Relaxed point defects in GaLi7Zn4N6 (C222)

Each is one defect in a periodic cell, named by the atoms that it adds and removes. Nearby atoms may have rearranged, and its site needn't be the most stable one. Unless it was free, the lattice is the bulk crystal's, which may come from another functional.

One N vacancy (Ga6Li42N35Zn24, charge +3), loosely relaxed in r2SCAN:
107
Lattice="0 0 -9.6954 7.2307 7.2696 0 7.2307 -7.2696 0" pbc="T T T"
Ga 7.223 -2.403 -9.675
Zn 4.864 -0.009 -9.677
Li 4.856 2.387 -9.678
Zn 12.026 2.433 -9.683
Li 7.238 4.743 -9.655
Zn 9.622 4.809 -9.68
N 13.268 -1.168 -8.57
N 6.074 -3.605 -8.545
N 8.4 -1.255 -8.545
N 3.595 -1.202 -8.461
N 10.83 1.21 -8.474
N 6.07 1.258 -8.539
N 3.613 3.632 -8.472
N 8.408 3.556 -8.542
Li 4.848 -4.867 -7.289
Zn 9.64 -2.38 -7.281
Li 7.242 -2.334 -7.266
Li 5.042 0.006 -7.271
Li 7.272 0.021 -7.268
Li 9.538 0.006 -7.273
Zn 12.001 0.011 -7.278
Zn 4.868 2.421 -7.272
Li 7.25 2.399 -7.27
Zn 9.637 2.392 -7.262
Li 7.228 4.766 -7.27
Li 9.521 4.752 -7.279
Li 4.9 4.851 -7.285
Li 9.68 -4.743 -7.196
Zn 4.819 -2.442 -7.243
Li 7.158 7.112 -7.246
Li 7.061 -4.634 -7.074
Zn 2.633 -0.19 -7.055
N 6.094 -6.123 -6.055
N 10.855 -1.212 -6.089
N 3.61 1.224 -6.088
N 10.847 3.628 -6.08
N 8.417 -3.576 -6.015
N 6.052 -1.271 -5.995
N 1.195 -1.144 -6.028
N 8.409 1.265 -5.991
N 6.058 3.576 -6.01
Ga 7.238 -7.257 -4.867
Zn 4.849 -4.841 -4.858
Li 9.697 -2.414 -4.865
Li 12.009 0.003 -4.873
Zn 4.85 4.848 -4.871
Li 7.235 4.846 -4.851
Li 7.241 -4.845 -4.798
Zn 9.612 -4.834 -4.847
Li 4.778 -2.426 -4.83
Ga 7.231 -2.422 -4.84
Li 2.454 0.015 -4.751
Zn 4.86 -0.011 -4.825
Li 7.24 0.001 -4.847
Zn 9.618 -0.002 -4.849
Li 4.775 2.432 -4.847
Ga 7.233 2.421 -4.85
Li 9.691 2.416 -4.849
Zn 9.634 4.825 -4.836
N 6.059 -3.581 -3.691
N 8.411 -1.281 -3.694
N 13.298 -1.143 -3.715
N 1.176 1.158 -3.699
N 6.037 1.27 -3.693
N 8.409 3.586 -3.698
N 3.605 -1.203 -3.598
N 10.861 1.215 -3.628
N 3.613 3.629 -3.626
Li 7.235 -7.227 -2.521
Li 7.22 -4.832 -2.462
Li 9.515 -4.849 -2.504
Zn 9.668 -2.408 -2.458
Zn 12.004 -0.028 -2.471
Li 4.926 4.838 -2.465
Li 4.894 -4.843 -2.435
Zn 4.818 -2.426 -2.415
Li 7.23 -2.404 -2.419
Zn 2.422 0.011 -2.408
Li 4.928 -0.005 -2.414
Li 7.227 0 -2.427
Li 9.522 0.01 -2.431
Zn 4.816 2.432 -2.436
Li 7.233 2.417 -2.43
Zn 9.646 2.424 -2.434
Li 7.222 4.824 -2.446
Li 9.566 4.838 -2.43
N 3.609 -3.629 -1.221
N 10.84 -1.211 -1.238
N 3.578 1.218 -1.18
N 8.402 1.27 -1.171
N 6.057 3.562 -1.151
N 8.402 -3.588 -1.135
N 6.045 -1.276 -1.137
N 1.164 -1.114 -1.102
N 13.277 1.144 -1.145
Zn 9.812 -4.621 -0.187
Ga 14.211 -0.215 -0.216
Li 7.161 -4.796 -0.136
Zn 4.819 4.815 -0.065
Li 4.773 -2.427 0
Li 9.666 -2.305 -0.002
Li 2.493 -0.034 -0.007
Li 7.219 -0.005 -0.01
Zn 9.564 0.041 -0.007
Li 11.874 0.01 -0.001
Ga 7.255 2.389 -0.004
Li 9.679 2.422 -0.007

One N vacancy (Ga6Li42N35Zn24, charge -1), relaxed in r2SCAN:
107
Lattice="0 0 -9.6954 7.2307 7.2696 0 7.2307 -7.2696 0" pbc="T T T"
Ga 7.191 -7.17 -9.694
Li 9.689 -2.536 -9.685
Ga 7.233 -2.434 -9.691
Zn 4.825 0.001 -9.672
Li 4.734 2.427 -9.681
Zn 4.828 4.834 -9.672
Zn 2.383 2.198 -9.326
N 6.065 -3.598 -8.558
N 13.231 -1.201 -8.554
N 8.397 3.579 -8.557
N 8.394 -1.266 -8.545
N 3.61 -1.216 -8.476
N 10.834 1.213 -8.478
N 6.065 1.268 -8.541
N 10.877 -3.592 -8.406
Zn 2.522 0.301 -7.423
Li 4.974 -4.865 -7.312
Li 7.311 -4.848 -7.307
Zn 4.799 -2.432 -7.292
Li 7.227 -2.433 -7.265
Li 2.301 -2.261 -7.309
Zn 9.645 -2.343 -7.28
Li 7.24 -0.008 -7.273
Zn 12.047 -0.013 -7.315
Li 9.549 0.07 -7.283
Zn 4.872 2.417 -7.252
Li 7.267 2.407 -7.276
Zn 9.675 2.493 -7.298
Li 7.22 4.811 -7.298
Li 7.226 7.17 -7.309
Li 4.943 -0.012 -7.236
Li 4.907 4.845 -7.246
Li 9.775 -4.648 -6.991
N 3.626 -3.623 -6.085
N 10.846 -1.191 -6.066
N 6.084 -6.115 -6.038
N 8.427 -3.558 -5.968
N 6.063 -1.274 -6.002
N 1.189 -1.117 -6.039
N 3.701 1.247 -5.968
N 8.404 1.278 -6.014
N 6.078 3.585 -5.986
Zn 4.853 -4.845 -4.88
Li 7.25 -4.845 -4.907
Li 4.775 -2.416 -4.864
Ga 0.011 0 -4.87
Li 2.475 0.011 -4.936
Zn 9.61 0.005 -4.863
Li 12.008 0.009 -4.888
Li 9.69 2.431 -4.876
Li 7.236 4.851 -4.869
Zn 9.613 4.859 -4.882
Ga 7.237 -2.421 -4.845
Li 9.698 -2.418 -4.837
Zn 4.862 0.008 -4.813
Li 7.235 0 -4.845
Li 4.806 2.444 -4.814
Ga 7.24 2.421 -4.846
Zn 4.852 4.856 -4.836
Zn 2.404 2.415 -4.678
N 6.051 -3.579 -3.714
N 8.401 -1.276 -3.685
N 13.283 -1.154 -3.724
N 1.159 1.139 -3.69
N 10.821 1.218 -3.671
N 6.078 1.272 -3.666
N 8.408 3.577 -3.714
N 3.621 -1.224 -3.635
N 3.632 3.65 -3.586
Li 7.192 -4.88 -2.507
Li 4.87 -4.845 -2.471
Zn 2.394 -0.031 -2.47
Zn 12.002 -0.001 -2.474
Li 9.548 4.824 -2.461
Zn 9.635 -2.456 -2.403
Zn 4.805 -2.431 -2.437
Li 7.22 -2.44 -2.416
Li 4.897 -0.011 -2.397
Li 7.221 -0.004 -2.417
Li 9.526 -0.022 -2.438
Li 14.426 -0.026 -2.421
Zn 4.79 2.409 -2.399
Li 7.218 2.418 -2.423
Zn 9.631 2.405 -2.447
Li 4.911 4.845 -2.403
Li 7.23 4.832 -2.447
Li 9.512 -4.886 -2.184
N 13.169 1.155 -1.274
N 10.824 -1.234 -1.242
N 3.591 1.184 -1.205
N 8.399 1.263 -1.156
N 6.039 3.564 -1.153
N 10.832 3.626 -1.249
N 8.388 6.06 -1.218
N 8.397 -3.618 -1.105
N 6.051 -1.281 -1.15
Li 7.148 -4.84 -0.182
Li 2.431 -0.105 -0.09
Li 4.763 -2.436 -0.015
Li 7.223 0.002 -0.002
Zn 9.62 -0.043 -0.015
Li 11.998 -0.022 -0.05
Ga 7.217 2.432 -0.005
Li 9.669 2.388 -0.015
Zn 12.045 2.393 -0.037
Zn 9.589 4.805 -0.04
Li 7.207 4.901 -0.029

One N vacancy (Ga6Li42N35Zn24, atomic moments summing to 0.6 μB), relaxed in r2SCAN:
107
Lattice="0 0 -9.6954 7.2307 7.2696 0 7.2307 -7.2696 0" pbc="T T T"
Ga 7.232 -2.43 -9.687
Li 2.437 -0.02 -9.694
Zn 4.833 -0.005 -9.679
Li 4.775 2.412 -9.68
Zn 2.402 2.408 -9.618
N 13.244 -1.19 -8.553
N 6.065 -3.597 -8.549
N 8.403 -1.267 -8.548
N 3.611 -1.216 -8.461
N 10.835 1.21 -8.477
N 6.063 1.268 -8.543
N 8.406 3.578 -8.55
N 3.63 3.65 -8.448
Li 4.91 -4.862 -7.304
Zn 4.813 -2.431 -7.271
Li 7.233 -2.402 -7.27
Zn 9.646 -2.392 -7.279
Li 4.946 -0.001 -7.259
Li 7.242 0.007 -7.274
Li 9.547 0.014 -7.282
Zn 12.035 -0.01 -7.301
Zn 2.477 0.071 -7.26
Zn 4.855 2.42 -7.261
Li 7.248 2.418 -7.274
Zn 9.651 2.433 -7.284
Li 4.91 4.843 -7.265
Li 7.227 4.818 -7.29
Li 9.543 4.87 -7.296
Li 7.205 7.186 -7.285
Li 7.217 -4.788 -7.225
Li 9.698 -4.761 -7.159
N 3.619 -3.634 -6.088
N 10.844 -1.207 -6.077
N 8.414 -3.572 -5.994
N 6.059 -1.274 -5.999
N 1.195 -1.129 -6.024
N 3.667 1.227 -6.021
N 13.306 1.151 -6.027
N 8.404 1.271 -6.008
N 6.068 3.58 -5.995
Zn 4.851 -4.847 -4.873
Ga 0.009 0.004 -4.855
Zn 9.614 0 -4.859
Li 12.008 0.003 -4.875
Li 9.69 2.425 -4.865
Zn 4.85 4.848 -4.852
Zn 9.621 4.85 -4.866
Li 7.238 4.85 -4.86
Li 7.239 -4.848 -4.847
Zn 9.621 -4.848 -4.803
Li 4.776 -2.423 -4.848
Ga 7.233 -2.424 -4.845
Li 9.696 -2.422 -4.848
Li 2.472 0.007 -4.831
Zn 4.861 0 -4.826
Li 7.238 -0.002 -4.849
Li 4.79 2.433 -4.825
Ga 7.235 2.422 -4.847
N 6.054 -3.579 -3.704
N 8.406 -1.278 -3.694
N 13.285 -1.154 -3.717
N 1.174 1.148 -3.692
N 10.833 1.215 -3.653
N 6.066 1.271 -3.679
N 8.41 3.578 -3.709
N 3.617 -1.215 -3.618
N 3.618 3.635 -3.609
Li 7.212 -4.868 -2.461
Li 4.89 -4.843 -2.458
Zn 12.014 -0.002 -2.458
Li 9.534 -4.866 -2.382
Zn 4.809 -2.426 -2.424
Li 7.229 -2.435 -2.419
Zn 9.651 -2.434 -2.426
Zn 2.402 -0.018 -2.413
Li 4.907 -0.004 -2.412
Li 7.225 -0.004 -2.422
Li 9.533 -0.006 -2.437
Li 14.44 -0.012 -2.426
Zn 4.805 2.42 -2.411
Li 7.228 2.421 -2.425
Zn 9.642 2.416 -2.439
Li 4.917 4.848 -2.428
Li 7.229 4.839 -2.437
Li 9.547 4.834 -2.445
N 10.831 -1.222 -1.24
N 13.215 1.15 -1.224
N 3.595 1.209 -1.21
N 8.403 1.27 -1.158
N 6.048 3.567 -1.154
N 10.836 3.634 -1.238
N 8.391 6.096 -1.174
N 8.413 -3.607 -1.127
N 6.052 -1.28 -1.143
Li 7.168 -4.846 -0.115
Li 4.766 -2.438 -0.001
Li 9.686 -2.423 0
Li 7.224 0 -0.005
Zn 9.609 0 -0.014
Li 11.991 -0.017 -0.03
Ga 14.419 0.034 -0.007
Ga 7.23 2.428 -0.003
Li 9.679 2.424 -0.012
Zn 12.052 2.401 -0.027
Zn 4.836 4.834 -0.008
Zn 9.602 4.843 -0.021
Li 7.218 4.866 -0.012

One N vacancy (Ga6Li42N35Zn24, charge +2, atomic moments summing to 0.5 μB), relaxed in r2SCAN:
107
Lattice="0 0 -9.6954 7.2307 7.2696 0 7.2307 -7.2696 0" pbc="T T T"
Zn 4.815 -4.843 -9.694
Li 4.77 -2.428 -9.694
Ga 7.222 -2.411 -9.682
Li 2.46 -0.004 -9.677
Zn 4.854 -0.006 -9.683
Li 4.833 2.399 -9.685
Li 7.231 4.79 -9.682
Zn 9.613 4.83 -9.692
N 13.27 -1.167 -8.56
N 6.066 -3.595 -8.543
N 8.403 -1.26 -8.548
N 3.602 -1.204 -8.461
N 10.836 1.209 -8.476
N 6.067 1.264 -8.543
N 3.613 3.63 -8.473
N 8.407 3.565 -8.545
Li 4.865 -4.861 -7.289
Li 7.236 -2.36 -7.269
Zn 9.639 -2.393 -7.282
Li 5.016 0.006 -7.272
Li 7.265 0.014 -7.272
Li 9.545 0.002 -7.277
Zn 12.018 0.004 -7.283
Zn 4.859 2.422 -7.275
Li 7.247 2.408 -7.273
Zn 9.64 2.395 -7.269
Li 4.902 4.849 -7.28
Li 7.225 4.79 -7.278
Li 9.525 4.77 -7.283
Li 7.191 7.155 -7.258
Li 9.654 -4.78 -7.216
Zn 4.817 -2.438 -7.25
Li 7.11 -4.693 -7.131
Zn 2.587 -0.151 -7.093
N 10.85 -1.213 -6.088
N 3.616 1.221 -6.081
N 10.844 3.628 -6.082
N 8.41 -3.578 -6.012
N 6.052 -1.27 -5.998
N 1.188 -1.146 -6.015
N 13.312 1.151 -6.038
N 8.407 1.265 -5.997
N 6.058 3.574 -6.008
Ga 7.23 -7.261 -4.856
Zn 4.848 -4.845 -4.858
Li 9.694 -2.419 -4.864
Zn 9.617 -0.002 -4.852
Li 12.006 0.001 -4.871
Li 9.689 2.416 -4.852
Zn 4.849 4.847 -4.867
Li 7.233 4.846 -4.853
Li 7.234 -4.845 -4.815
Zn 9.609 -4.839 -4.845
Li 4.775 -2.427 -4.835
Ga 7.227 -2.422 -4.842
Li 2.456 0.01 -4.763
Zn 4.858 -0.009 -4.828
Li 7.237 -0.001 -4.849
Li 4.773 2.428 -4.849
Ga 7.233 2.422 -4.849
Zn 9.629 4.831 -4.841
N 6.055 -3.581 -3.694
N 8.409 -1.279 -3.698
N 13.29 -1.149 -3.712
N 1.173 1.155 -3.695
N 6.043 1.271 -3.694
N 8.408 3.582 -3.7
N 3.608 -1.206 -3.604
N 10.853 1.214 -3.63
N 3.613 3.629 -3.627
Li 7.225 -7.253 -2.48
Li 9.524 -4.851 -2.483
Li 7.22 -4.844 -2.455
Zn 9.663 -2.412 -2.452
Zn 12.014 -0.017 -2.457
Li 4.921 4.842 -2.454
Li 4.899 -4.844 -2.435
Zn 4.814 -2.425 -2.416
Li 7.229 -2.414 -2.421
Zn 2.417 0.002 -2.401
Li 4.92 -0.004 -2.416
Li 7.226 -0.001 -2.428
Li 9.527 0.007 -2.433
Zn 4.814 2.43 -2.433
Li 7.231 2.418 -2.429
Zn 9.646 2.422 -2.433
Li 7.222 4.832 -2.441
Li 9.557 4.839 -2.432
N 10.84 -1.212 -1.237
N 13.272 1.147 -1.157
N 3.588 1.219 -1.194
N 8.403 1.27 -1.164
N 6.054 3.566 -1.153
N 10.838 3.64 -1.224
N 8.405 -3.583 -1.142
N 6.046 -1.274 -1.141
N 1.166 -1.133 -1.126
Li 7.19 -4.82 -0.104
Zn 9.754 -4.684 -0.132
Ga 14.311 -0.12 -0.124
Li 9.673 -2.337 -0.006
Li 7.223 -0.001 -0.009
Zn 9.586 0.029 -0.01
Li 11.929 0.002 -0.01
Ga 7.246 2.407 -0.006
Li 9.682 2.426 -0.007
Zn 4.83 4.828 -0.046

One N vacancy (Ga12Li84N71Zn48, charge +1), relaxed in r2SCAN:
215
Lattice="7.2307 7.2696 -9.6954 -7.2307 7.2696 -9.6954 7.2307 7.2696 9.6954" pbc="T T T"
N 1.201 13.411 -15.703
Zn -2.382 12.118 -14.546
Li 0.005 12.121 -14.543
Zn 2.392 12.102 -14.547
Li 2.436 14.51 -14.495
N 1.181 10.853 -13.392
N 1.189 15.707 -13.4
N -3.612 10.906 -13.317
N 3.626 13.338 -13.323
Zn -2.415 9.693 -12.127
Li 0.001 9.696 -12.121
Zn 2.421 9.695 -12.119
Li 4.916 9.688 -12.118
Li -2.314 12.117 -12.122
Li 0.004 12.12 -12.121
Li 2.318 12.116 -12.117
Zn 4.827 12.108 -12.112
Zn 2.425 14.541 -12.095
Li 4.913 14.538 -12.084
Zn 4.805 16.961 -12.094
Li 4.913 19.387 -12.117
N -3.616 8.481 -10.927
N 3.618 10.909 -10.926
N 3.615 15.751 -10.914
N 6.059 8.419 -10.844
N 1.173 8.544 -10.844
N -1.175 10.847 -10.846
N 6.057 13.267 -10.843
N 1.181 13.391 -10.85
N 6.05 18.111 -10.849
Li -0.001 7.271 -9.696
Zn 2.383 7.272 -9.694
Li 4.77 7.269 -9.695
Li -2.459 9.692 -9.709
Ga 0.001 9.699 -9.697
Li 2.46 9.693 -9.695
Zn 4.849 9.693 -9.694
Zn -2.374 12.12 -9.701
Li 0.004 12.122 -9.698
Zn 2.388 12.117 -9.694
Li 4.774 12.115 -9.689
Ga 7.233 12.113 -9.69
Li 2.459 14.54 -9.682
Zn 4.848 14.536 -9.679
Li 7.232 14.539 -9.69
Li 4.771 16.961 -9.682
Ga 7.23 16.958 -9.694
Zn 4.843 19.382 -9.693
Li 7.227 19.381 -9.697
N -6.043 8.424 -8.534
N -1.189 8.539 -8.533
N 3.616 8.481 -8.469
N 1.174 10.846 -8.544
N -3.618 10.892 -8.455
N 6.056 10.961 -8.539
N 3.615 13.327 -8.464
N 1.174 15.693 -8.538
N 6.056 15.809 -8.538
Li -2.237 7.203 -7.323
Zn -4.814 7.269 -7.291
Li 0.028 7.272 -7.268
Li 2.327 7.271 -7.27
Zn 4.81 7.269 -7.275
Li 7.223 7.277 -7.276
Zn -2.419 9.695 -7.29
Li 0.006 9.687 -7.276
Zn 2.42 9.694 -7.274
Li 4.903 9.694 -7.271
Li 7.201 9.691 -7.268
Li -2.322 12.126 -7.275
Li -0.002 12.115 -7.28
Li 2.315 12.117 -7.271
Zn 4.81 12.117 -7.268
Li 7.227 12.122 -7.269
Zn 2.416 14.538 -7.268
Li 4.913 14.54 -7.264
Li 7.231 14.542 -7.268
Zn 4.814 16.963 -7.267
Li 7.231 16.965 -7.27
Li 4.915 19.386 -7.271
Li 7.233 19.387 -7.28
N 3.618 6.06 -6.074
N 3.612 10.903 -6.074
N 3.615 15.751 -6.074
N -1.176 5.999 -5.999
N 6.053 8.424 -6
N 1.177 8.538 -5.999
N -1.201 10.821 -6.008
N 8.406 10.963 -5.999
N 6.056 13.269 -5.996
N 1.168 13.378 -6
N 8.408 15.813 -5.999
N 6.062 18.124 -6
Li -2.453 4.819 -4.85
Li 0.032 7.262 -4.853
Ga 7.226 7.278 -4.853
Ga 0.005 9.684 -4.853
Li 7.2 9.701 -4.852
Zn -2.392 12.13 -4.852
Zn 2.382 12.117 -4.85
Li 2.455 14.537 -4.85
Li 4.775 16.966 -4.85
Ga 0.009 4.839 -4.837
Li 2.465 4.845 -4.847
Zn -2.329 7.213 -4.803
Zn 2.398 7.266 -4.845
Li 4.773 7.272 -4.848
Li -2.436 9.722 -4.799
Li 2.458 9.692 -4.848
Zn 4.833 9.695 -4.846
Zn 9.561 9.748 -4.805
Li -0.006 12.111 -4.848
Li 4.766 12.117 -4.847
Ga 7.222 12.124 -4.837
Li 9.683 12.143 -4.85
Ga -0.002 14.535 -4.848
Zn 4.842 14.542 -4.847
Li 7.23 14.547 -4.848
Zn 9.614 14.551 -4.845
Ga 7.232 16.967 -4.848
Li 9.689 16.961 -4.847
N -1.174 3.691 -3.693
N 1.18 5.997 -3.693
N 6.064 6.124 -3.7
N -1.19 8.526 -3.704
N 1.167 10.839 -3.7
N 6.051 10.965 -3.693
N 8.405 13.272 -3.693
N 1.174 15.689 -3.697
N 6.056 15.813 -3.697
N 3.615 8.481 -3.618
N 10.835 10.893 -3.628
N 3.612 13.326 -3.622
N 10.847 15.751 -3.618
Li 0.002 2.419 -2.423
Li 2.318 2.423 -2.434
Li 0.007 4.843 -2.417
Zn 2.426 4.845 -2.423
Li 0.005 7.258 -2.418
Li 2.321 7.268 -2.422
Zn 4.815 7.273 -2.421
Li 7.233 7.271 -2.423
Li -0.002 9.692 -2.423
Zn 2.417 9.69 -2.422
Li 4.911 9.695 -2.423
Li 7.225 9.705 -2.417
Li 9.548 9.695 -2.39
Li -0.004 12.113 -2.425
Li 2.314 12.116 -2.427
Zn 4.805 12.119 -2.423
Li 7.224 12.121 -2.418
Zn 9.634 12.124 -2.417
Zn 2.415 14.538 -2.431
Li 4.912 14.541 -2.433
Li 7.228 14.545 -2.423
Li 9.546 14.545 -2.422
Zn 12.041 14.537 -2.422
N 3.62 6.055 -1.223
N 6.059 8.425 -1.155
N 1.173 8.538 -1.155
N 3.611 10.908 -1.223
N 10.844 13.323 -1.23
N 1.175 13.385 -1.15
N 1.18 3.691 -1.15
N 8.404 10.966 -1.147
N 6.051 13.272 -1.149
Li 0.001 2.423 0
Zn 2.388 2.419 -0.023
Li 2.458 4.846 0
Zn 2.387 7.27 0
Li 4.774 7.272 0
Ga 7.232 7.274 0.002
Li 2.457 9.691 0
Zn 4.845 9.694 0
Li 7.229 9.694 0.005
Zn 9.612 9.696 0.016
Zn 2.374 12.111 -0.005
Li 4.773 12.117 -0.001
Ga 7.228 12.12 0.006
Li 9.688 12.118 0.006
Ga -0.002 14.532 -0.001
Li 2.458 14.54 -0.014
Zn 4.841 14.544 -0.02
N 1.179 5.999 1.155
N 6.055 6.116 1.152
N 3.616 8.481 1.227
N 1.176 10.847 1.152
N 10.846 10.905 1.232
N 6.051 10.964 1.155
N 3.618 13.341 1.242
N 8.405 13.273 1.156
N 13.287 13.386 1.153
Li 2.234 2.491 2.371
Zn 2.421 4.872 2.423
Li 2.317 7.28 2.425
Zn 4.814 7.272 2.422
Li 7.23 7.268 2.425
Zn 2.418 9.69 2.423
Li 4.914 9.683 2.425
Li 7.23 9.691 2.427
Li 9.548 9.693 2.432
Li 2.322 12.107 2.421
Zn 4.81 12.09 2.423
Li 7.235 12.112 2.425
Zn 9.651 12.118 2.427
N 3.615 6.061 3.622
N 3.616 10.902 3.622
N 6.054 8.42 3.697
N 8.405 10.964 3.699
Li 4.772 7.272 4.849
Zn 4.848 9.682 4.85
Li 7.232 9.686 4.848
Zn 9.619 9.689 4.848
N 6.049 6.109 5.999
Li 7.23 7.267 7.269

One N vacancy (Ga6Li42N35Zn24, charge +3), relaxed in HSE06:
107
Lattice="0 0 -9.6954 7.2307 7.2696 0 7.2307 -7.2696 0" pbc="T T T"
Zn 9.614 -4.849 -9.669
Li 4.778 -2.425 -9.694
Ga 7.231 -2.424 -9.68
Zn 4.847 0.002 -9.67
N 8.411 3.571 -8.552
N 6.054 -3.571 -8.538
N 8.407 -1.276 -8.54
N 13.28 -1.149 -8.549
N 1.171 1.151 -8.524
N 10.845 1.211 -8.492
N 6.061 1.272 -8.526
N 3.633 -1.17 -8.413
N 3.596 3.594 -8.414
Zn 2.194 -0.209 -7.457
Zn 5.039 2.638 -7.462
Li 4.92 -4.839 -7.282
Li 7.172 -4.843 -7.283
Li 9.4 -4.753 -7.317
Zn 4.813 -2.458 -7.267
Li 7.231 -2.421 -7.262
Zn 9.648 -2.385 -7.27
Li 12.122 -2.293 -7.276
Li 5.068 -0.086 -7.319
Li 7.292 -0.005 -7.284
Li 9.543 -0.001 -7.281
Zn 12.002 0.044 -7.28
Li 14.348 0.041 -7.283
Li 7.345 2.381 -7.285
Zn 9.69 2.384 -7.283
Li 9.569 4.724 -7.276
Li 7.23 4.844 -7.309
N 10.848 -1.194 -6.08
N 10.844 3.616 -6.081
N 8.402 -3.575 -5.99
N 6.059 -1.271 -5.989
N 1.194 -1.128 -6
N 13.265 1.156 -6.004
N 8.427 1.266 -6.006
N 6.036 3.55 -5.999
Li 7.128 -4.849 -4.906
Li 4.76 -2.52 -4.87
Zn 12.074 -2.381 -4.87
Li 9.701 -2.328 -4.874
Li 7.331 0.003 -4.907
Ga 14.431 0.013 -4.874
Ga 7.261 2.41 -4.876
Zn 9.618 4.802 -4.871
Ga 7.231 -2.424 -4.814
Li 2.4 -0.084 -4.78
Zn 9.652 0.03 -4.841
Li 12.007 0.005 -4.846
Li 9.684 2.417 -4.849
Zn 12.039 2.392 -4.842
Li 4.827 2.507 -4.784
Li 7.231 4.848 -4.828
Zn 9.407 -4.633 -4.616
Zn 5.051 -0.215 -4.617
N 6.054 -3.579 -3.702
N 8.408 -1.268 -3.704
N 13.298 -1.147 -3.719
N 1.208 1.146 -3.744
N 6.022 1.276 -3.746
N 3.619 3.623 -3.651
N 8.394 3.569 -3.721
N 3.611 -1.201 -3.65
N 10.846 1.211 -3.609
Li 4.919 -4.85 -2.428
Li 7.219 -4.833 -2.423
Zn 4.825 -2.435 -2.414
Li 7.23 -2.422 -2.4
Zn 9.636 -2.411 -2.417
Zn 2.422 -0.002 -2.416
Li 7.241 -0.015 -2.424
Li 9.541 0.008 -2.427
Zn 12.041 0.003 -2.419
Zn 4.808 2.427 -2.418
Li 7.236 2.433 -2.439
Zn 9.65 2.422 -2.422
Li 7.23 4.845 -2.43
Li 9.536 4.839 -2.439
Li 4.925 4.859 -2.439
Li 7.225 7.264 -2.437
Li 9.558 -4.861 -2.299
Li 4.903 0.017 -2.3
N 3.611 -3.617 -1.231
N 10.851 -1.231 -1.232
N 1.181 -1.141 -1.155
N 13.297 1.15 -1.156
N 3.616 1.211 -1.221
N 8.396 1.272 -1.16
N 6.05 3.563 -1.155
N 8.412 -3.581 -1.134
N 6.049 -1.266 -1.133
Li 2.468 0.02 -0.064
Li 4.764 2.402 -0.067
Zn 4.846 -4.843 -0.01
Li 7.222 -4.845 -0.015
Li 9.683 -2.42 -0.002
Li 7.24 -0.001 -0.016
Zn 9.616 -0.004 -0.009
Li 11.998 0.007 -0.003
Ga 14.441 -0.009 -0.02
Ga 7.252 2.429 -0.023
Li 9.696 2.416 -0.007
Li 7.231 4.846 -0.011
Zn 9.604 4.834 -0.025
Zn 4.858 4.857 -0.025

One N vacancy (Ga6Li42N35Zn24, charge +2, atomic moments summing to 0.4 μB), loosely relaxed in HSE06:
107
Lattice="0 0 -9.6954 7.2307 7.2696 0 7.2307 -7.2696 0" pbc="T T T"
Zn 9.614 -4.844 -9.674
Ga 7.23 -2.424 -9.684
Zn 4.848 -0.002 -9.672
N 13.284 -1.149 -8.55
N 8.407 3.572 -8.552
N 6.055 -3.572 -8.541
N 8.406 -1.275 -8.542
N 1.173 1.15 -8.535
N 10.846 1.212 -8.484
N 6.057 1.273 -8.533
N 3.62 -1.189 -8.438
N 3.611 3.613 -8.439
Zn 2.261 -0.145 -7.409
Zn 4.97 2.569 -7.408
Li 4.921 -4.841 -7.279
Li 7.198 -4.843 -7.28
Li 9.466 -4.791 -7.29
Zn 4.815 -2.446 -7.273
Li 7.231 -2.422 -7.267
Zn 9.647 -2.398 -7.275
Li 12.134 -2.334 -7.279
Li 4.997 -0.052 -7.288
Li 7.264 -0.005 -7.281
Li 9.54 -0.001 -7.278
Zn 12.015 0.029 -7.279
Li 14.383 0.026 -7.282
Li 7.308 2.399 -7.282
Zn 9.676 2.397 -7.281
Li 7.231 4.846 -7.306
Li 9.56 4.761 -7.279
N 10.848 -1.204 -6.079
N 10.844 3.627 -6.08
N 8.401 -3.571 -5.991
N 6.061 -1.275 -5.99
N 1.19 -1.132 -6.008
N 13.277 1.152 -6
N 8.415 1.27 -6.002
N 6.042 3.555 -6.007
Li 7.151 -4.846 -4.886
Li 4.765 -2.498 -4.863
Li 9.695 -2.35 -4.865
Li 7.311 0.001 -4.887
Ga 14.447 0.007 -4.864
Ga 7.246 2.415 -4.865
Li 9.68 2.426 -4.851
Zn 9.615 4.826 -4.863
Zn 4.845 4.866 -4.864
Ga 7.231 -2.424 -4.816
Li 2.436 -0.033 -4.818
Zn 9.646 0.023 -4.844
Li 12.012 -0.003 -4.85
Zn 12.047 2.399 -4.846
Li 4.794 2.455 -4.819
Li 7.23 4.847 -4.836
Zn 9.455 -4.683 -4.674
Zn 5.007 -0.165 -4.673
N 6.054 -3.577 -3.7
N 8.406 -1.27 -3.701
N 13.299 -1.15 -3.716
N 1.192 1.156 -3.726
N 6.039 1.267 -3.725
N 8.394 3.572 -3.717
N 3.618 -1.204 -3.64
N 10.847 1.212 -3.614
N 3.612 3.627 -3.64
Li 4.918 -4.849 -2.427
Li 7.222 -4.835 -2.422
Zn 4.823 -2.433 -2.415
Li 7.231 -2.422 -2.403
Zn 9.639 -2.412 -2.417
Zn 2.418 -0.001 -2.426
Li 7.238 -0.013 -2.423
Li 9.542 0.006 -2.426
Zn 12.043 0.001 -2.422
Zn 4.812 2.427 -2.426
Li 7.233 2.428 -2.433
Zn 9.648 2.424 -2.424
Li 7.231 4.845 -2.431
Li 9.54 4.842 -2.437
Li 4.924 4.856 -2.437
Li 7.227 7.266 -2.432
Li 9.552 -4.854 -2.328
Li 4.908 0.012 -2.326
N 3.611 -3.623 -1.231
N 10.85 -1.224 -1.232
N 1.178 -1.145 -1.157
N 13.296 1.15 -1.154
N 3.615 1.212 -1.223
N 8.396 1.273 -1.155
N 6.053 3.568 -1.157
N 8.41 -3.577 -1.136
N 6.051 -1.269 -1.136
Li 2.461 0.012 -0.056
Li 4.771 2.411 -0.056
Zn 4.846 -4.844 -0.009
Li 7.225 -4.844 -0.01
Li 4.774 -2.425 -0.001
Li 9.686 -2.421 -0.003
Li 7.238 -0.002 -0.011
Zn 9.616 -0.002 -0.007
Li 12.001 0.005 -0.004
Ga 14.447 -0.01 -0.017
Ga 7.246 2.431 -0.018
Li 9.692 2.418 -0.006
Li 7.23 4.847 -0.012
Zn 9.605 4.836 -0.021
Zn 4.855 4.856 -0.022
